Relaxed point defects in TaMg2Ag3O6 (C2/m)

Each is one defect in a periodic cell, named by the atoms that it adds and removes. Nearby atoms may have rearranged, and its site needn't be the most stable one. Unless it was free, the lattice is the bulk crystal's, which may come from another functional.

Ta in place of one Mg atom (Ag18Mg11O36Ta7, charge +2, atomic moments summing to 0.8 μB), loosely relaxed in r2SCAN:
72
Lattice="7.1325 0 -6.2351 -5.3477 9.2527 0 8.9106 0 6.2352" pbc="T T T"
O 6.326 1.565 -5.216
O 3.596 6.137 -5.225
Ag 3.573 0.006 -3.125
Ag 8.896 0.033 -3.133
Ag 6.201 1.588 -3.073
Ag 3.586 3.038 -3.12
Ag 8.878 3.067 -3.095
Ag 6.186 4.605 -3.073
Ag 3.582 6.203 -3.126
Ag 0.889 7.718 -3.089
Ag 6.233 7.69 -3.12
O 0.818 1.56 -1.052
O 11.663 4.623 -1.06
O 14.355 0.04 -1.005
O 6.201 1.472 -0.98
O 11.557 1.487 -1.048
O 3.486 3.146 -0.985
O 8.873 3.15 -1.022
O 0.922 4.551 -1.039
O 6.288 4.652 -0.973
O -1.793 6.072 -1.017
O 3.519 6.121 -1.037
O 8.866 6.129 -1.038
O 0.86 7.763 -1.009
O 6.208 7.772 -1.045
O -1.7 9.248 -1.033
O 3.629 9.241 -1.048
Ta 5.364 0.006 0.025
Mg 2.726 1.516 -0.008
Mg 8.026 1.536 0.002
Mg 13.314 1.511 -0.001
Ta -0.001 3.078 -0.018
Mg 5.366 3.069 0.01
Mg 10.674 3.065 -0.012
Ta 8.013 4.621 -0.002
Ta 2.788 4.692 -0.007
Ta 13.263 4.69 0.005
Mg 0.001 6.217 0.008
Mg 5.4 6.2 0.022
Mg 10.647 6.154 -0.029
Mg -2.638 7.733 -0.019
Mg 2.668 7.733 0.017
Mg 7.994 7.707 -0.004
Ta 10.696 9.14 -0.002
Ta 5.334 9.249 -0.028
O 1.692 0.04 0.998
O 4.477 1.486 1.047
O 9.844 1.475 0.991
O 1.713 3.139 1.02
O 7.175 3.141 1.023
O 12.551 3.151 0.977
O -0.922 4.541 1.008
O 9.76 4.641 0.994
O 1.793 6.062 1.019
O -0.872 7.759 1.04
O 4.49 7.759 1.01
O 9.844 7.78 1.048
O 7.052 9.246 1.021
O 4.385 4.622 1.051
O 7.193 6.117 1.059
O 1.713 9.235 1.06
Ag 7.141 0.013 3.138
Ag 4.449 1.539 3.118
Ag 9.844 1.566 3.066
Ag 7.141 3.05 3.084
Ag 4.454 4.61 3.113
Ag 9.853 4.617 3.072
Ag 1.738 6.161 3.112
Ag 7.175 6.168 3.132
Ag 4.465 7.708 3.085
O 7.183 3.139 5.193
O 4.425 7.769 5.182

One Mg vacancy (Ag36Mg23O72Ta12, charge -2), relaxed in r2SCAN:
143
Lattice="1.7781 0 12.4703 7.1325 -9.2527 -6.2351 7.1325 9.2527 -6.2351" pbc="T T T"
Ag 10.706 -3.08 -9.332
Ag 10.704 -0.003 -9.347
Ag 13.36 1.556 -9.32
Ag 10.695 3.084 -9.34
O 10.701 -3.125 -7.253
O 13.339 -1.467 -7.28
O 10.772 0.007 -7.26
O 10.666 3.142 -7.254
O 13.338 1.502 -7.246
Ta 7.132 -9.156 -6.236
Ta 9.73 -4.67 -6.243
Mg 7.133 -3.119 -6.237
Mg 12.464 -3.09 -6.249
Mg 9.813 -1.567 -6.242
Ta 7.133 -0.014 -6.237
Ta 12.483 -0.003 -6.238
Mg 9.807 1.541 -6.229
Mg 7.133 3.084 -6.237
Ta 9.808 4.633 -6.229
Mg 7.133 6.191 -6.236
O 8.947 -3.134 -5.196
O 6.28 -1.466 -5.198
O 11.636 -1.461 -5.192
O 8.846 -0.001 -5.204
O 14.195 0.004 -5.203
O 6.278 1.488 -5.21
O 11.627 1.485 -5.199
O 8.953 3.14 -5.198
O 6.166 4.621 -5.217
O 8.967 6.098 -5.189
O 6.286 7.731 -5.223
O 6.194 -7.928 -5.115
O 9.139 -6.1 -5.124
O 6.072 -4.468 -5.114
Ag 8.922 -6.186 -3.099
Ag 6.237 -4.611 -3.085
Ag 8.923 -3.074 -3.121
Ag 6.235 -1.558 -3.113
Ag 11.593 -1.554 -3.111
Ag 8.918 0.001 -3.117
Ag 14.268 -0.005 -3.119
Ag 6.242 1.556 -3.124
Ag 11.592 1.561 -3.115
Ag 8.923 3.077 -3.113
Ag 6.242 4.634 -3.132
Ag 8.919 6.183 -3.106
Ag 6.247 7.707 -3.145
O 11.66 -4.625 -1.053
O 3.533 3.136 -1.054
O 6.333 4.624 -1.052
O 8.866 -6.108 -1.032
O 6.305 -4.627 -1.012
O 3.529 -3.154 -1.04
O 8.874 -3.141 -1.036
O 6.208 -1.486 -1.026
O 11.555 -1.483 -1.026
O 3.651 -0.004 -1.042
O 8.985 0.001 -1.03
O 14.321 0.003 -1.041
O 6.206 1.485 -1.037
O 11.538 1.477 -1.031
O 8.88 3.148 -1.028
O 11.628 4.657 -1.005
O 8.88 6.12 -1.023
Mg 8.022 -7.708 -0.001
Mg 5.347 -6.166 0.019
Ta 8.022 -4.622 -0.002
Mg 5.342 -3.08 0.006
Mg 10.702 -3.08 -0.008
Mg 2.648 -1.533 -0.014
Mg 8.022 -1.535 -0.002
Mg 13.396 -1.532 0.012
Ta 5.337 0.009 -0.006
Ta 10.708 0.009 0.004
Mg 8.022 1.547 -0.001
Mg 2.644 1.561 -0.008
Mg 13.401 1.561 0.006
Mg 5.328 3.105 -0.004
Mg 10.716 3.105 0.001
Ta 8.022 4.634 -0.001
Mg 8.022 7.715 -0.001
O 7.179 -6.107 1.03
O 9.739 -4.628 1.009
O 12.514 -3.154 1.037
O 7.17 -3.141 1.032
O 4.489 -1.483 1.024
O 9.835 -1.486 1.023
O 1.722 0.002 1.038
O 7.059 0 1.028
O 12.392 -0.005 1.04
O 4.505 1.477 1.028
O 9.838 1.486 1.034
O 7.164 3.148 1.026
O 9.711 4.623 1.049
O 4.416 4.657 1.002
O 7.163 6.12 1.02
O 4.384 -4.626 1.051
O 12.511 3.136 1.052
Ag 7.123 -6.187 3.097
Ag 9.806 -4.611 3.082
Ag 7.121 -3.073 3.118
Ag 4.451 -1.554 3.108
Ag 9.809 -1.559 3.111
Ag 1.776 -0.005 3.117
Ag 7.127 0.001 3.114
Ag 4.452 1.561 3.112
Ag 9.801 1.556 3.121
Ag 7.121 3.077 3.111
Ag 4.457 4.632 3.08
Ag 9.802 4.634 3.13
Ag 7.125 6.184 3.104
Ag 9.798 7.707 3.144
Ag 4.455 -4.62 3.152
O 9.848 -7.928 5.114
O 6.904 -6.101 5.122
O 9.974 -4.466 5.11
O 7.098 -3.135 5.193
O 4.408 -1.462 5.19
O 9.764 -1.466 5.196
O 1.849 0.004 5.201
O 7.199 -0.001 5.201
O 4.417 1.484 5.196
O 9.766 1.488 5.207
O 7.091 3.139 5.196
O 9.877 4.622 5.215
O 7.076 6.098 5.186
O 9.757 7.732 5.222
Ta 6.314 -4.671 6.24
Mg 3.579 -3.09 6.246
Mg 6.231 -1.567 6.239
Ta 3.561 -0.003 6.236
Mg 6.238 1.541 6.227
Mg 3.565 3.087 6.213
Ta 6.235 4.633 6.226
O 2.706 1.502 7.244
O 5.344 -3.125 7.25
O 2.705 -1.467 7.279
O 5.272 0.006 7.258
O 5.378 3.142 7.252
Ag 5.337 -3.08 9.329
Ag 5.34 -0.004 9.345
Ag 2.684 1.556 9.318
Ag 5.349 3.083 9.338

Mg in place of one Ta atom (Ag36Mg25O72Ta11, charge -3), relaxed in r2SCAN:
144
Lattice="1.7781 0 12.4703 7.1325 -9.2527 -6.2351 7.1325 9.2527 -6.2351" pbc="T T T"
Ag 10.712 -3.062 -9.351
Ag 10.714 3.06 -9.352
Ag 10.724 -0.001 -9.336
O 10.668 -3.129 -7.262
O 13.34 -1.478 -7.284
O 10.766 0 -7.25
O 13.34 1.477 -7.283
O 10.668 3.127 -7.263
Ta 9.8 -4.643 -6.243
Mg 7.133 -3.086 -6.234
Mg 12.478 -3.079 -6.246
Mg 9.813 -1.543 -6.231
Ta 7.132 -0.001 -6.235
Ta 12.502 -0.001 -6.248
Mg 9.813 1.541 -6.231
Mg 12.478 3.077 -6.245
Ta 9.8 4.641 -6.245
Mg 7.133 6.25 -6.236
O 6.223 -7.671 -5.176
O 8.982 -6.058 -5.171
O 6.166 -4.601 -5.211
O 8.96 -3.123 -5.205
O 6.279 -1.478 -5.199
O 11.635 -1.478 -5.206
O 8.84 -0.001 -5.197
O 14.192 -0.001 -5.194
O 6.279 1.477 -5.2
O 11.635 1.477 -5.206
O 8.959 3.123 -5.205
O 6.166 4.599 -5.212
O 8.98 6.059 -5.173
O 6.222 7.667 -5.176
Ag 6.241 -7.71 -3.157
Ag 6.24 7.708 -3.158
Ag 8.9 -6.213 -3.101
Ag 6.24 -4.645 -3.124
Ag 8.923 -3.076 -3.123
Ag 6.24 -1.554 -3.109
Ag 11.611 -1.549 -3.117
Ag 8.92 0 -3.111
Ag 14.26 -0.001 -3.081
Ag 11.611 1.547 -3.118
Ag 6.24 1.553 -3.11
Ag 8.923 3.074 -3.123
Ag 6.241 4.643 -3.125
Ag 8.899 6.212 -3.103
O 3.691 0.001 -1.062
O 14.223 0 -1.059
O 8.88 -6.119 -1.016
O 6.315 -4.626 -1.033
O 11.645 -4.648 -1.031
O 3.547 -3.159 -1.028
O 8.874 -3.154 -1.036
O 6.217 -1.488 -1.026
O 11.53 -1.494 -1.029
O 8.976 -0.001 -1.03
O 6.218 1.486 -1.026
O 11.531 1.492 -1.03
O 3.548 3.158 -1.027
O 8.875 3.152 -1.037
O 6.316 4.625 -1.035
O 11.647 4.646 -1.031
O 8.881 6.117 -1.019
Mg 8.021 -7.719 0.001
Ta 8.021 -4.634 0.001
Mg 5.345 -3.086 0.002
Mg 10.698 -3.086 -0.001
Mg 2.595 -1.502 0.001
Mg 8.021 -1.539 0
Mg 13.447 -1.501 0
Mg 0 0 0.001
Ta 5.325 0 0.012
Ta 10.718 -0.001 -0.012
Mg 2.596 1.499 0
Mg 8.021 1.538 0
Mg 13.447 1.5 0
Mg 5.345 3.085 0.002
Mg 10.698 3.085 -0.002
Ta 8.022 4.633 -0.001
Mg 8.021 7.718 -0.001
O 7.162 -6.118 1.019
O 4.396 -4.647 1.031
O 9.727 -4.626 1.035
O 7.168 -3.153 1.037
O 12.495 -3.159 1.028
O 4.512 -1.494 1.03
O 9.825 -1.487 1.027
O 7.067 -0.001 1.03
O 4.513 1.493 1.03
O 9.825 1.487 1.026
O 7.169 3.153 1.036
O 12.495 3.158 1.028
O 4.398 4.646 1.031
O 9.728 4.624 1.033
O 7.163 6.118 1.017
O 1.82 -0.001 1.059
O 12.352 -0.001 1.062
Ag 7.144 -6.213 3.103
Ag 4.455 -4.627 3.117
Ag 9.801 -4.644 3.126
Ag 7.119 -3.075 3.124
Ag 9.802 -1.554 3.11
Ag 4.432 -1.549 3.118
Ag 1.783 -0.001 3.081
Ag 7.123 -0.001 3.111
Ag 4.432 1.547 3.118
Ag 9.802 1.553 3.109
Ag 7.12 3.075 3.123
Ag 4.455 4.625 3.118
Ag 9.802 4.644 3.124
Ag 7.142 6.211 3.102
Ag 9.802 -7.71 3.158
Ag 9.802 7.709 3.158
O 9.821 -7.669 5.177
O 7.064 -6.06 5.174
O 9.876 -4.6 5.213
O 7.084 -3.124 5.205
O 4.408 -1.479 5.206
O 9.763 -1.479 5.2
O 1.851 0 5.194
O 7.203 -0.001 5.198
O 4.408 1.477 5.207
O 9.764 1.477 5.199
O 7.083 3.122 5.205
O 9.877 4.6 5.211
O 7.061 6.057 5.172
O 9.82 7.67 5.176
Mg 8.909 -6.251 6.235
Ta 6.243 -4.642 6.245
Mg 3.565 -3.079 6.245
Mg 6.23 -1.543 6.231
Ta 3.541 -0.001 6.249
Mg 6.229 1.541 6.231
Mg 3.565 3.077 6.247
Mg 8.91 3.085 6.234
Ta 6.242 4.641 6.244
O 5.374 -3.128 7.263
O 2.703 -1.478 7.284
O 5.276 -0.001 7.251
O 2.702 1.476 7.284
O 5.374 3.127 7.263
Ag 5.319 0 9.336
Ag 5.329 -3.061 9.352
Ag 5.33 3.06 9.352
